Relaxed surfaces of KMo7Ti2S18 (P-6m2)

Miller indices refer to the conventional cell with roughly a = 9.7 Å, c = 8.3 Å. A slab's termination, or an adsorbate's site, needn't be the most stable one. Unless it was free, the lattice is the bulk crystal's, which may come from another functional.

A (0001) slab (1 K, 7 Mo, 18 S and 2 Ti atoms), relaxed in RPBE with the first 18 atoms held:
28
Lattice="9.8055 0 0 -4.9028 8.4918 0 0 0 21.4708" pbc="T T F"
S 0 1.888 6.53
S 3.255 1.879 6.533
S 6.55 1.879 6.533
S -1.666 4.699 6.541
S 1.666 4.699 6.541
S 4.903 4.733 6.533
S -3.268 7.548 6.53
S 3.268 7.548 6.53
S 0 7.585 6.541
Mo 0 0 8.068
Mo 3.257 0.019 8.068
Mo 6.548 0.019 8.068
Mo 1.645 2.811 8.068
Ti 4.903 2.831 8.068
Mo 8.16 2.811 8.068
Ti 0 5.661 8.068
Mo 3.291 5.661 8.068
Mo 6.515 5.661 8.068
S 0 1.904 9.602
S 3.254 1.879 9.616
S 6.552 1.879 9.616
S -1.666 4.699 9.601
S 1.666 4.699 9.601
S 4.903 4.735 9.616
S -3.254 7.54 9.602
S 3.254 7.54 9.602
S 0 7.585 9.601
K 0 0 12.037

A (0001) slab with H added as an adsorbate (1 H, 1 K, 7 Mo, 18 S and 2 Ti atoms), relaxed in RPBE with the first 10 atoms held:
29
Lattice="9.8055 0 0 -4.9028 8.4918 0 0 0 21.4708" pbc="T T F"
K 0 0 6.92
S 0 1.892 9.365
S 3.255 1.879 9.364
S 6.551 1.879 9.364
S -1.668 4.698 9.375
S 1.668 4.698 9.375
S 4.903 4.734 9.364
S -3.264 7.546 9.365
S 3.264 7.546 9.365
S 0 7.588 9.375
Mo 0.001 0 10.907
Mo 3.251 0.012 10.909
Mo 6.553 0.014 10.91
Mo 1.635 2.81 10.909
Ti 4.907 2.833 10.906
Mo 8.163 2.757 10.9
Ti 0.066 5.699 10.889
Mo 3.289 5.668 10.91
Mo 6.469 5.691 10.9
S -1.649 4.709 12.322
S 0.006 1.873 12.449
S 3.255 1.879 12.443
S 1.665 4.705 12.446
S 3.27 7.549 12.448
S -3.278 7.56 12.449
S 0.005 7.581 12.446
S 6.546 1.867 12.451
S 4.89 4.736 12.451
H -1.804 4.62 13.672

A (0001) slab with H added as an adsorbate (1 H, 1 K, 7 Mo, 18 S and 2 Ti atoms), relaxed in RPBE with the first 10 atoms held:
29
Lattice="9.8055 0 0 -4.9028 8.4918 0 0 0 21.4708" pbc="T T F"
K 0 0 6.92
S 0 1.892 9.365
S 3.255 1.879 9.364
S 6.551 1.879 9.364
S -1.668 4.698 9.375
S 1.668 4.698 9.375
S 4.903 4.734 9.364
S -3.264 7.546 9.365
S 3.264 7.546 9.365
S 0 7.588 9.375
Mo 3.247 0.008 10.906
Mo 6.556 0.007 10.908
Mo 1.63 2.808 10.906
Ti 4.907 2.833 10.906
Mo 8.175 2.79 10.912
Ti 0 5.661 10.882
Mo 3.284 5.674 10.908
Mo 6.504 5.685 10.912
Mo 4.901 8.491 10.906
S 0.005 1.873 12.446
S 3.249 1.876 12.44
S 6.549 1.861 12.441
S 1.665 4.694 12.439
S 4.886 4.741 12.441
S 3.27 7.549 12.447
S -3.279 7.56 12.446
S -0.005 7.587 12.439
S -1.803 4.62 12.561
H -0.572 5.331 12.776

A (0001) slab with OH added as an adsorbate (1 H, 1 K, 7 Mo, 1 O, 18 S and 2 Ti atoms), relaxed in RPBE with the first 10 atoms held:
30
Lattice="9.8055 0 0 -4.9028 8.4918 0 0 0 21.4708" pbc="T T F"
K 0 0 6.92
S 0 1.892 9.365
S 3.255 1.879 9.364
S 6.551 1.879 9.364
S -1.668 4.698 9.375
S 1.668 4.698 9.375
S 4.903 4.734 9.364
S -3.264 7.546 9.365
S 3.264 7.546 9.365
S 0 7.588 9.375
Mo 0.002 0.002 10.907
Mo 3.251 0.011 10.91
Mo 6.552 0.012 10.911
Mo 1.635 2.81 10.91
Ti 4.907 2.833 10.905
Mo 8.166 2.752 10.898
Ti 0.076 5.705 10.892
Mo 3.286 5.668 10.911
Mo 6.467 5.696 10.898
S -1.645 4.711 12.266
S 3.256 1.88 12.443
S 3.271 7.549 12.449
S 0.008 1.874 12.453
S 6.544 1.869 12.454
S 1.666 4.705 12.451
S 4.891 4.733 12.454
S -3.276 7.562 12.452
S 0.005 7.582 12.451
O -1.677 4.692 13.925
H 7.318 4.211 14.195

A (0001) slab with OH added as an adsorbate (1 H, 1 K, 7 Mo, 1 O, 18 S and 2 Ti atoms), relaxed in RPBE with the first 18 atoms held:
30
Lattice="9.8055 0 0 -4.9028 8.4918 0 0 0 21.4708" pbc="T T F"
S 0 1.888 6.53
S 3.255 1.879 6.533
S 6.55 1.879 6.533
S -1.666 4.699 6.541
S 1.666 4.699 6.541
S 4.903 4.733 6.533
S -3.268 7.548 6.53
S 3.268 7.548 6.53
S 0 7.585 6.541
Mo 0 0 8.068
Mo 3.257 0.019 8.068
Mo 6.548 0.019 8.068
Mo 1.645 2.811 8.068
Ti 4.903 2.831 8.068
Mo 8.16 2.811 8.068
Ti 0 5.661 8.068
Mo 3.291 5.661 8.068
Mo 6.515 5.661 8.068
S 6.545 1.882 9.5
S 0.014 1.906 9.596
S 3.261 1.878 9.625
S -1.665 4.708 9.601
S 1.654 4.706 9.605
S 4.905 4.73 9.622
S -3.263 7.545 9.613
S 3.258 7.527 9.596
S -0.007 7.582 9.603
O 6.67 1.81 11.212
H 5.765 2.038 11.505
K 9.606 0.109 12.044
